Relaxed structures from a DFT study of Be on In's site at the P core of the 90° Shockley partial in InP (F-43m)

They can include metastable forms and reference structures, such as a clean host or a free molecule. Learned potentials proposed many of the starting structures, and made any amorphous part.

The defect in the dipole's cell (BeIn287P288, charge -1), relaxed in r2SCAN:
576
Lattice="20.4103 -20.5032 0.021 22.9027 20.5032 -0.0398 0 0 16.707" pbc="T T T"
P 11.419 -10.67 0.022
In 8.953 -6.366 0.016
P 37.683 -3.931 -0.004
P 8.852 -3.811 0.015
In 3.959 -2.979 0.006
In 18.947 -2.986 -0.005
P 19.367 -0.45 -0.009
In 1.101 0.427 0.002
In 8.182 0.407 0.034
P 36.875 2.936 -0.005
P 22.075 2.99 -0.01
In 17.377 3.901 -0.005
In 24.495 3.86 -0.013
P 17.44 6.445 0.004
P 24.601 6.418 -0.005
P 31.884 6.351 0.038
In 34.305 7.248 -0.007
In 19.832 7.282 -0.004
In 27.025 7.255 0.001
P 12.642 9.798 -0.018
P 19.839 9.833 0.003
P 27.055 9.82 -0.005
In 15.037 10.627 0.031
In 22.235 10.692 -0.009
In 29.474 10.681 0.008
P 29.441 13.245 -0.014
P 22.18 13.251 -0.015
In 17.381 14.025 -0.006
In 24.585 14.102 -0.021
In 19.625 17.493 -0.032
P 3.526 -0.441 0.066
In 31.856 3.766 0.108
P 15 13.172 0.088
In 33.072 -3.104 0.248
In 14.546 0.597 0.195
P 33.907 -0.637 0.895
In 12.056 0.598 1.461
P 35.981 -0.633 1.735
P 12.759 -3.717 1.928
In 12.677 -6.296 2.03
In 29.644 -3.057 1.985
P 30.042 -0.502 1.988
In 25.398 0.435 1.98
In 40.832 0.445 2.037
P 11.424 3.041 2.012
In 6.753 3.901 2.03
In 13.785 3.947 2.046
In 9.064 7.292 2.026
P 22.829 20.056 2.045
P 17.62 -17.508 2.089
In 20.031 -16.648 2.094
P 19.913 -14.094 2.092
P 27.082 -14.055 2.063
In 15.03 -13.265 2.097
In 22.32 -13.238 2.09
P 15.041 -10.685 2.093
P 22.29 -10.682 2.086
P 29.445 -10.67 2.07
In 31.846 -9.86 2.07
In 10.217 -9.764 2.116
In 17.47 -9.82 2.093
In 24.69 -9.814 2.085
P 17.529 -7.254 2.097
P 24.729 -7.262 2.081
P 31.817 -7.319 2.05
P 10.235 -7.176 2.103
In 19.961 -6.4 2.086
In 27.132 -6.412 2.073
P 27.237 -3.86 2.061
P 5.219 -3.817 2.107
P 20.132 -3.841 2.088
In 36.47 -3.149 2.083
In 22.572 -2.972 2.055
In 7.645 -2.914 2.142
In 15.29 -2.925 2.058
P 15.907 -0.436 2.117
P 22.954 -0.427 2.055
In 4.778 0.432 2.131
In 18.283 0.426 2.107
P 4.39 2.978 2.069
P 18.508 2.984 2.083
P 25.715 2.986 2.062
In 35.535 3.717 2.079
In 28.178 3.792 2.057
In 20.903 3.852 2.083
P 35.508 6.317 2.069
P 21.006 6.411 2.086
P 28.249 6.37 2.078
P 13.837 6.481 2.08
In 30.678 7.231 2.131
In 16.243 7.264 2.093
In 23.407 7.277 2.085
P 16.241 9.809 2.116
P 23.436 9.838 2.083
P 30.708 9.816 2.096
In 18.631 10.663 2.093
In 25.849 10.692 2.083
P 18.579 13.215 2.093
P 25.811 13.256 2.072
In 20.964 14.085 2.076
In 28.227 14.125 2.077
P 20.827 16.641 2.058
In 23.215 17.509 2.05
In 34.204 -6.532 2.214
P 33.03 2.88 2.249
P 7.233 -0.376 2.252
P 34.114 -3.993 2.37
In 32.337 0.407 2.638
P 12.319 -0.415 3.854
In 28.834 0.409 4.027
In 37.062 0.42 3.986
P 30.62 -4.053 4.124
In 26.111 -2.99 4.149
In 11.651 -2.882 4.088
P 26.445 -0.441 4.128
P 39.548 -0.439 4.055
P 14.921 2.979 4.121
P 36.842 2.967 4.149
P 7.873 3.107 4.14
In 39.281 3.835 4.13
In 10.264 3.945 4.109
P 10.253 6.486 4.116
P 24.43 16.646 4.143
In 19.611 17.522 4.128
P 21.224 -17.52 4.181
In 23.626 -16.66 4.183
P 16.275 -14.106 4.18
P 23.506 -14.106 4.178
In 18.696 -13.247 4.178
In 25.901 -13.247 4.17
P 11.424 -10.68 4.195
P 18.679 -10.687 4.177
P 25.855 -10.697 4.172
In 28.252 -9.864 4.165
In 13.838 -9.766 4.172
In 21.095 -9.829 4.174
P 21.147 -7.271 4.173
P 28.25 -7.326 4.169
P 13.868 -7.181 4.151
In 30.661 -6.574 4.17
In 16.321 -6.363 4.18
In 23.555 -6.402 4.166
In 9.033 -6.237 4.194
P 37.672 -3.902 4.191
P 16.448 -3.799 4.186
P 23.701 -3.846 4.163
P 9.068 -3.63 4.199
In 3.932 -2.991 4.185
In 18.924 -2.967 4.17
P 3.531 -0.448 4.173
P 19.368 -0.434 4.233
In 1.125 0.431 4.15
In 14.716 0.405 4.194
In 21.801 0.432 4.174
P 29.359 2.934 4.185
P 22.093 2.985 4.165
In 17.312 3.831 4.163
In 24.513 3.851 4.153
P 31.881 6.346 4.244
P 17.406 6.391 4.181
P 24.62 6.416 4.165
In 19.802 7.249 4.174
In 34.309 7.234 4.164
In 12.646 7.308 4.162
In 27.043 7.266 4.164
P 12.627 9.849 4.16
P 19.825 9.806 4.178
P 27.084 9.839 4.164
In 15.039 10.622 4.207
In 22.22 10.675 4.172
In 29.504 10.728 4.176
P 22.17 13.234 4.164
P 29.511 13.311 4.159
In 17.379 14.046 4.184
In 24.573 14.089 4.159
In 31.848 3.763 4.333
P 15.011 13.161 4.257
In 8.357 0.589 4.381
In 32.909 -3.132 4.476
P 32.249 -0.638 5.123
In 10.843 0.592 5.651
P 30.173 -0.637 5.95
P 36.111 -0.504 6.139
In 40.805 0.429 6.146
In 29.588 -3.134 6.236
In 25.368 0.453 6.248
P 11.429 3.042 6.174
In 20.896 3.836 6.249
In 28.137 3.841 6.249
In 13.817 3.871 6.221
P 13.825 6.43 6.236
In 9.064 7.282 6.219
P 25.803 13.235 6.244
In 20.961 14.093 6.247
In 28.216 14.102 6.241
P 20.812 16.653 6.223
In 23.205 17.519 6.226
P 22.838 20.071 6.193
P 17.594 -17.52 6.262
In 20.013 -16.663 6.267
P 19.9 -14.105 6.27
P 27.08 -14.065 6.273
In 22.311 -13.25 6.268
In 15.07 -13.224 6.269
P 15.055 -10.656 6.257
P 22.278 -10.692 6.267
P 29.446 -10.677 6.258
In 31.847 -9.865 6.284
In 10.22 -9.768 6.282
In 17.483 -9.813 6.264
In 24.678 -9.827 6.258
P 17.536 -7.254 6.256
P 24.71 -7.275 6.261
P 31.833 -7.326 6.292
P 10.236 -7.179 6.279
In 19.963 -6.404 6.26
In 27.114 -6.45 6.262
In 12.678 -6.298 6.264
P 27.193 -3.897 6.261
P 5.199 -3.847 6.263
P 20.119 -3.849 6.255
P 12.752 -3.714 6.269
In 36.485 -3.054 6.275
In 22.546 -2.979 6.257
In 7.612 -2.921 6.264
In 15.265 -2.912 6.3
P 6.988 -0.433 6.314
P 22.959 -0.439 6.262
In 4.618 0.423 6.297
In 18.126 0.429 6.307
P 4.379 2.982 6.257
P 18.487 2.976 6.255
P 25.694 3 6.256
In 35.631 3.838 6.281
In 6.754 3.889 6.256
P 21.002 6.399 6.258
P 28.238 6.405 6.266
P 35.556 6.401 6.256
In 16.224 7.251 6.269
In 23.407 7.263 6.252
In 30.667 7.259 6.31
P 16.232 9.8 6.295
P 23.434 9.824 6.256
P 30.704 9.835 6.272
In 18.625 10.65 6.264
In 25.848 10.672 6.254
P 18.581 13.203 6.264
In 34.225 -6.526 6.366
P 15.663 -0.373 6.416
P 33.215 2.934 6.436
P 34.167 -3.983 6.485
In 33.827 0.453 6.83
P 10.572 -0.435 8.027
In 29.137 0.414 8.207
In 37.346 0.399 8.172
In 25.894 -13.199 8.346
P 25.872 -10.652 8.349
In 28.277 -9.814 8.345
P 13.901 -7.229 8.329
P 16.502 -3.84 8.348
In 11.275 -2.902 8.259
P 19.369 -0.452 8.345
P 39.734 -0.456 8.281
P 26.646 -0.436 8.263
In 21.775 0.436 8.332
P 7.931 2.983 8.323
P 22.077 2.987 8.344
P 29.394 2.96 8.319
P 14.999 3.113 8.331
In 10.291 3.899 8.275
In 17.377 3.901 8.346
In 24.496 3.859 8.344
In 39.284 3.85 8.326
P 10.251 6.446 8.301
P 24.603 6.416 8.349
In 34.306 7.248 8.349
In 12.648 7.267 8.328
In 19.831 7.282 8.347
P 12.633 9.811 8.347
In 22.234 10.692 8.343
P 29.442 13.245 8.339
P 22.178 13.251 8.336
In 17.378 14.027 8.35
In 24.584 14.101 8.331
P 24.446 16.659 8.312
In 19.615 17.489 8.325
P 21.214 -17.523 8.357
In 23.612 -16.658 8.361
P 16.278 -14.093 8.362
P 23.509 -14.099 8.356
In 18.7 -13.238 8.361
P 11.42 -10.67 8.377
P 18.677 -10.676 8.358
In 13.846 -9.799 8.353
In 21.094 -9.821 8.356
P 21.144 -7.262 8.356
P 28.302 -7.263 8.354
In 8.953 -6.367 8.37
In 16.344 -6.394 8.352
In 23.556 -6.398 8.355
In 30.7 -6.421 8.378
P 30.757 -3.858 8.398
P 37.666 -3.928 8.361
P 8.853 -3.811 8.367
P 23.709 -3.838 8.351
In 3.957 -2.98 8.358
In 18.954 -2.988 8.358
In 26.122 -2.967 8.355
P 3.525 -0.442 8.419
In 1.099 0.425 8.355
In 8.182 0.408 8.387
P 36.871 2.934 8.351
P 17.439 6.445 8.355
P 31.885 6.35 8.397
In 27.028 7.249 8.362
P 19.838 9.834 8.354
P 27.057 9.815 8.351
In 15.031 10.632 8.385
In 29.474 10.68 8.362
P 14.993 13.179 8.443
In 14.546 0.598 8.546
In 31.867 3.766 8.478
In 33.162 -3.092 8.651
P 33.912 -0.617 9.269
In 12.056 0.598 9.813
P 35.989 -0.633 10.097
P 12.759 -3.717 10.281
P 17.62 -17.508 10.443
In 20.032 -16.648 10.448
P 19.912 -14.094 10.446
P 27.081 -14.056 10.42
In 22.32 -13.239 10.444
P 15.041 -10.686 10.448
P 22.289 -10.683 10.441
P 29.444 -10.672 10.432
In 17.47 -9.821 10.45
In 24.689 -9.815 10.442
P 24.726 -7.264 10.441
In 27.128 -6.416 10.446
In 12.677 -6.296 10.383
P 27.235 -3.864 10.442
In 15.29 -2.926 10.411
P 30.039 -0.525 10.375
P 22.954 -0.427 10.413
In 25.398 0.436 10.352
In 40.836 0.445 10.395
P 4.389 2.978 10.424
P 11.424 3.041 10.365
P 18.508 2.984 10.434
P 25.714 2.986 10.42
In 35.531 3.712 10.439
In 28.178 3.787 10.45
In 6.753 3.9 10.384
In 13.785 3.948 10.398
In 20.902 3.852 10.436
P 35.507 6.313 10.425
P 21.005 6.411 10.438
P 28.25 6.366 10.444
P 13.836 6.482 10.432
In 9.064 7.291 10.383
In 16.243 7.265 10.444
In 23.407 7.277 10.439
P 23.436 9.838 10.435
In 18.631 10.662 10.445
In 25.848 10.692 10.436
P 18.579 13.215 10.446
P 25.811 13.256 10.424
In 20.964 14.084 10.429
In 28.227 14.126 10.43
P 20.828 16.641 10.41
In 23.216 17.509 10.402
P 22.832 20.056 10.401
In 15.029 -13.267 10.453
In 31.845 -9.863 10.453
In 10.216 -9.765 10.47
P 17.529 -7.254 10.454
P 31.82 -7.323 10.472
P 10.234 -7.177 10.456
In 19.96 -6.401 10.45
P 5.219 -3.817 10.459
P 20.133 -3.841 10.458
In 36.473 -3.149 10.47
In 22.573 -2.973 10.457
In 7.644 -2.914 10.493
P 15.907 -0.437 10.469
In 4.778 0.431 10.484
In 18.283 0.425 10.46
In 30.677 7.231 10.489
P 16.241 9.809 10.466
P 30.708 9.815 10.451
In 34.209 -6.532 10.578
In 29.646 -3.078 10.552
P 7.233 -0.376 10.605
P 33.029 2.86 10.616
P 34.12 -3.999 10.789
In 32.324 0.384 11.046
P 12.319 -0.416 12.206
In 37.065 0.421 12.347
In 11.649 -2.882 12.441
P 39.551 -0.438 12.412
P 21.226 -17.518 12.534
In 23.627 -16.657 12.537
P 16.278 -14.104 12.534
P 23.508 -14.103 12.532
In 18.7 -13.243 12.533
In 25.902 -13.241 12.526
P 11.423 -10.682 12.549
P 18.686 -10.683 12.532
P 25.859 -10.691 12.528
In 28.253 -9.85 12.526
In 13.837 -9.767 12.526
In 21.102 -9.824 12.532
P 21.16 -7.266 12.531
P 28.254 -7.317 12.533
P 13.867 -7.182 12.505
In 16.32 -6.362 12.536
In 23.57 -6.391 12.536
In 9.032 -6.236 12.547
P 16.444 -3.799 12.543
P 23.758 -3.84 12.541
In 3.933 -2.991 12.537
In 18.917 -2.966 12.532
P 3.532 -0.448 12.528
P 26.44 -0.449 12.485
In 28.847 0.348 12.459
In 1.127 0.433 12.505
In 14.716 0.404 12.545
In 21.8 0.435 12.532
P 14.921 2.977 12.471
P 22.09 2.988 12.519
P 36.847 2.968 12.505
P 7.873 3.106 12.494
In 17.312 3.831 12.515
In 39.284 3.838 12.485
In 10.264 3.942 12.464
In 24.511 3.851 12.511
P 17.406 6.391 12.532
P 24.618 6.417 12.519
P 10.254 6.483 12.472
In 19.802 7.249 12.525
In 34.308 7.232 12.519
In 12.649 7.298 12.52
In 27.04 7.269 12.522
P 12.634 9.836 12.527
P 19.825 9.806 12.529
P 27.082 9.842 12.519
In 22.221 10.676 12.524
In 29.503 10.729 12.529
P 22.171 13.234 12.516
P 29.51 13.312 12.512
In 17.384 14.042 12.541
In 24.573 14.09 12.511
P 24.432 16.647 12.495
In 19.624 17.525 12.485
In 30.643 -6.492 12.565
P 37.692 -3.905 12.557
P 9.066 -3.63 12.552
In 26.198 -3.01 12.597
P 19.366 -0.432 12.588
P 29.368 2.892 12.56
P 31.88 6.342 12.599
In 15.044 10.617 12.562
P 15.019 13.153 12.614
In 8.357 0.588 12.735
In 31.845 3.757 12.694
P 30.501 -3.984 12.759
In 32.847 -3.165 12.885
P 32.185 -0.686 13.522
In 10.843 0.59 14.004
P 30.095 -0.913 14.314
P 36.09 -0.505 14.487
In 40.808 0.433 14.502
P 11.429 3.039 14.528
P 22.841 20.072 14.548
P 17.601 -17.515 14.616
In 20.019 -16.655 14.62
P 19.91 -14.095 14.623
P 27.081 -14.064 14.627
In 15.071 -13.223 14.623
In 22.321 -13.233 14.621
P 15.057 -10.655 14.61
P 22.302 -10.672 14.62
P 29.448 -10.677 14.613
In 31.847 -9.858 14.64
In 10.219 -9.768 14.635
In 17.485 -9.811 14.617
In 24.704 -9.787 14.612
P 17.539 -7.252 14.61
P 31.833 -7.327 14.648
P 10.234 -7.18 14.632
P 24.772 -7.23 14.615
In 19.967 -6.401 14.614
In 12.676 -6.298 14.617
In 27.174 -6.322 14.614
P 5.199 -3.846 14.617
P 20.127 -3.846 14.608
P 27.526 -3.788 14.614
P 12.747 -3.714 14.623
Be 29.641 -3.128 14.564
In 36.487 -3.052 14.628
In 22.559 -2.982 14.611
In 7.611 -2.921 14.618
P 22.957 -0.438 14.617
In 25.369 0.451 14.605
P 4.38 2.983 14.611
P 18.485 2.979 14.608
P 25.695 3 14.609
In 20.893 3.839 14.603
In 28.142 3.834 14.607
In 35.631 3.836 14.634
In 6.754 3.89 14.61
In 13.819 3.863 14.575
P 13.83 6.419 14.591
P 21 6.401 14.612
P 28.237 6.4 14.618
P 35.557 6.4 14.609
In 16.227 7.247 14.623
In 9.065 7.283 14.573
In 23.405 7.264 14.606
P 16.237 9.795 14.649
P 23.433 9.825 14.609
P 30.703 9.836 14.624
In 18.63 10.647 14.618
In 25.846 10.677 14.607
P 18.588 13.199 14.618
P 25.802 13.238 14.597
In 20.965 14.093 14.601
In 28.216 14.103 14.594
P 20.824 16.653 14.578
In 23.213 17.521 14.58
In 34.224 -6.535 14.721
In 15.258 -2.91 14.653
P 6.988 -0.433 14.669
In 4.619 0.425 14.651
In 18.124 0.432 14.661
In 30.665 7.26 14.662
P 34.186 -3.999 14.845
P 15.661 -0.372 14.769
P 33.218 2.929 14.785
In 33.793 0.436 15.176
P 10.572 -0.435 16.382
P 30.659 -3.76 16.475
In 29.157 0.349 16.463
In 37.334 0.398 16.516
In 26.205 -2.985 16.614
In 11.273 -2.902 16.613
P 39.727 -0.454 16.631
P 26.647 -0.436 16.617
In 10.291 3.897 16.628
P 21.216 -17.52 16.711
In 23.614 -16.654 16.714
P 16.282 -14.09 16.715
P 23.513 -14.094 16.709
In 18.703 -13.234 16.713
In 25.896 -13.19 16.697
P 18.684 -10.672 16.71
P 25.88 -10.642 16.701
In 13.846 -9.799 16.706
In 21.101 -9.815 16.706
In 28.281 -9.794 16.692
P 21.158 -7.256 16.705
P 13.9 -7.228 16.681
P 28.313 -7.247 16.697
In 16.343 -6.393 16.703
In 23.572 -6.388 16.693
In 30.685 -6.32 16.684
P 16.496 -3.839 16.698
P 23.764 -3.832 16.681
In 21.773 0.439 16.682
P 29.401 2.918 16.655
P 7.931 2.983 16.676
P 15 3.111 16.688
In 39.287 3.852 16.678
P 10.252 6.443 16.653
In 12.651 7.258 16.679
P 24.449 16.659 16.669
